Relaxed surfaces of Zr3O (R-3)

Miller indices refer to the conventional cell with roughly a = 5.6 Å, c = 15.7 Å. A slab's termination, or an adsorbate's site, needn't be the most stable one. Unless it was free, the lattice is the bulk crystal's, which may come from another functional.

A (0001) slab (6 O and 18 Zr atoms), relaxed in r2SCAN:
24
Lattice="5.6801 0 0 -2.84 4.9191 0 0 0 30.4942" pbc="T T F"
O 0 0 7.875
Zr 0.914 1.592 8.847
Zr -1.918 3.332 8.847
Zr 1.005 4.914 8.847
Zr 1.923 0 11.322
Zr -0.962 1.665 11.322
Zr 1.879 3.254 11.322
O 2.84 1.64 12.662
O 0 3.279 12.659
Zr 0.962 1.671 13.991
Zr -1.874 3.251 13.991
Zr 0.912 4.917 13.991
Zr 1.874 0.029 16.504
Zr 4.718 1.609 16.504
Zr 1.928 3.282 16.504
O 0 0 17.836
O 2.84 1.64 17.833
Zr 3.801 0.026 19.173
Zr 0.962 1.614 19.173
Zr 3.757 3.279 19.173
Zr -0.914 1.688 21.647
Zr 1.835 3.284 21.647
Zr -0.922 4.866 21.647
O 0 3.279 22.619

A (0001) slab (6 O and 18 Zr atoms), relaxed in r2SCAN with the first 8 atoms held:
24
Lattice="5.6801 0 0 -2.84 4.9191 0 0 0 29.1667" pbc="T T F"
O 2.84 1.64 12.667
O 0 3.279 12.663
Zr 0.964 1.673 13.991
Zr -1.873 3.248 13.991
Zr 0.909 4.917 13.991
Zr 1.873 0.032 16.503
Zr 4.716 1.606 16.503
Zr 1.931 3.281 16.503
O 0 0 7.841
O 0 3.279 7.852
Zr 0.851 1.639 8.793
Zr -1.846 3.363 8.793
Zr 0.996 4.836 8.793
Zr -0.96 1.664 11.325
Zr 1.879 3.255 11.325
Zr -0.919 4.918 11.325
O 0 0 17.838
O 2.84 1.64 17.837
Zr 3.809 0.04 19.181
Zr 0.97 1.6 19.181
Zr 3.741 3.279 19.181
Zr -0.933 1.646 21.624
Zr 1.881 3.288 21.624
Zr -0.948 4.905 21.624

A (2-1-13) slab (10 O and 30 Zr atoms), relaxed in r2SCAN:
40
Lattice="6.1168 0 0 2.6373 9.4781 0 0 0 25.3704" pbc="T T F"
Zr 1.092 1.389 7.612
Zr 1.938 4.555 7.599
O 3.932 5.727 7.569
Zr 2.913 7.709 7.622
O 4.828 8.857 7.583
Zr 4.166 0.43 7.966
Zr 5.056 3.808 7.963
Zr 5.93 6.848 8.038
Zr 2.867 2.599 10.002
Zr 3.686 5.751 9.97
Zr 4.615 8.952 9.994
O 3.975 0.611 10.198
O 4.839 3.743 10.204
Zr 5.952 1.748 10.36
Zr 6.816 4.866 10.411
Zr 7.719 8.106 10.422
Zr 3.674 0.646 12.469
Zr 4.569 3.872 12.465
Zr 5.479 6.982 12.52
O 6.575 4.974 12.678
O 7.453 8.142 12.692
Zr 1.6 2.992 12.901
Zr 2.433 6.135 12.851
Zr 3.342 9.244 12.905
Zr 6.309 5.011 14.948
Zr 5.439 1.89 15.011
Zr 7.213 8.25 14.959
O 1.3 3.027 15.172
O 3.072 9.373 15.167
Zr 2.408 1.039 15.369
Zr 3.297 4.165 15.377
Zr 4.226 7.366 15.4
Zr 1.981 6.269 17.333
Zr 1.109 3.209 17.405
Zr 2.856 9.308 17.407
Zr 4.999 5.407 17.748
Zr 4.183 2.25 17.759
O 3.083 4.26 17.788
O 3.98 7.389 17.801
Zr 5.974 8.561 17.771

A (2-1-16) slab (24 O and 72 Zr atoms), relaxed in r2SCAN:
96
Lattice="9.8381 0 0 -3.2794 15.3524 0 0 0 26.4651" pbc="T T F"
O 0.064 7.063 7.661
O 6.466 7.081 7.65
Zr -1.651 8.138 7.868
Zr 1.61 0.643 8.011
Zr 4.942 0.551 8.01
Zr 8.204 0.651 8.014
Zr 1.648 8.293 7.969
Zr 4.891 8.357 7.955
Zr 3.35 10.743 9.149
Zr 0.111 2.942 9.171
Zr 3.272 2.918 9.178
Zr 6.452 2.935 9.167
Zr -0.083 10.686 9.157
O 4.886 4.563 9.338
Zr 6.541 10.621 9.264
O 1.677 4.553 9.353
O -1.656 12.284 9.369
O 4.955 12.269 9.377
Zr 0.057 6.134 9.666
Zr 6.483 6.169 9.65
Zr 6.555 13.77 9.739
Zr 3.273 6.083 9.752
Zr -0.048 13.873 9.765
Zr 3.312 13.859 9.769
Zr -1.579 8.494 10.943
Zr 1.647 8.542 10.932
Zr 8.205 0.856 10.994
Zr 4.849 8.508 10.965
Zr 1.604 0.819 11.056
Zr 4.949 0.83 11.054
O -0.001 2.436 11.339
O 6.562 2.441 11.324
O 0.023 10.123 11.31
O 3.258 10.137 11.317
Zr 4.948 4.063 11.648
Zr -1.595 11.744 11.644
Zr 8.196 4.027 11.652
Zr 1.623 4.056 11.669
Zr 1.631 11.716 11.669
Zr 4.878 11.759 11.661
Zr 6.563 6.482 12.813
Zr -0.017 6.429 12.867
Zr 3.302 6.434 12.898
Zr 3.253 14.109 12.907
Zr 6.586 14.115 12.924
Zr -0.002 14.158 12.919
O -1.631 8.038 13.178
O 4.914 8.048 13.181
O 1.631 0.368 13.288
O 4.925 0.358 13.284
Zr -0.027 9.644 13.541
Zr 6.561 9.6 13.546
Zr 0.017 1.977 13.598
Zr 6.536 1.972 13.567
Zr 3.306 9.649 13.558
Zr 3.275 1.924 13.652
Zr 4.89 4.343 14.817
Zr 1.642 4.379 14.813
Zr 8.216 4.35 14.796
Zr -1.684 12.015 14.821
Zr 1.681 12 14.804
Zr 4.927 12.042 14.796
O 0.001 5.97 15.126
O 3.276 5.965 15.141
O 3.301 13.621 15.148
O 6.535 13.636 15.155
Zr -1.604 7.587 15.409
Zr 4.889 7.576 15.411
Zr 1.633 7.55 15.471
Zr 1.71 15.25 15.5
Zr 4.911 15.217 15.533
Zr -1.7 15.265 15.523
Zr 6.566 2.323 16.713
Zr 3.247 9.899 16.696
Zr 6.607 9.886 16.7
Zr 0.004 9.989 16.726
Zr 3.355 2.237 16.815
Zr -0.057 2.272 16.799
O 4.952 3.843 17.127
O 8.161 3.853 17.113
O -1.623 11.475 17.096
O 1.604 11.489 17.088
Zr 0.018 13.137 17.201
Zr -0.111 5.464 17.294
Zr 3.386 5.471 17.298
Zr 6.566 5.488 17.287
Zr 3.209 13.016 17.316
Zr 6.642 13.073 17.309
Zr 4.947 0.049 18.51
Zr 8.19 0.114 18.496
Zr -1.61 7.763 18.454
Zr 1.634 7.755 18.451
Zr 4.896 7.855 18.455
Zr 1.651 0.268 18.598
O -0.064 1.343 18.804
O 3.372 1.325 18.815

A (10-11) slab (6 O and 18 Zr atoms), relaxed in r2SCAN:
24
Lattice="5.6801 0 0 -2.84 5.4175 0 0 0 28.2659" pbc="T T F"
Zr 4.637 0.663 7.689
Zr -1.767 3.758 8.393
O -0.025 2.306 8.665
Zr 1.913 1.223 9.056
Zr 0.967 4.156 9.759
O 2.847 2.963 10.201
Zr 4.706 1.668 10.618
Zr -1.895 4.706 11.387
Zr 1.934 2.2 12.174
Zr 0.966 5.215 12.984
O 2.838 3.949 13.348
Zr -0.97 2.694 13.798
Zr 0.97 0.283 14.468
O 0.002 4.446 14.918
Zr 1.874 3.181 15.282
Zr 3.746 0.777 16.092
Zr -0.945 3.689 16.879
Zr 0.974 1.31 17.648
O 2.834 0.015 18.065
Zr 1.873 4.239 18.506
Zr 3.767 1.755 19.209
O 0.025 0.672 19.601
Zr -1.073 4.637 19.873
Zr 1.043 2.315 20.577
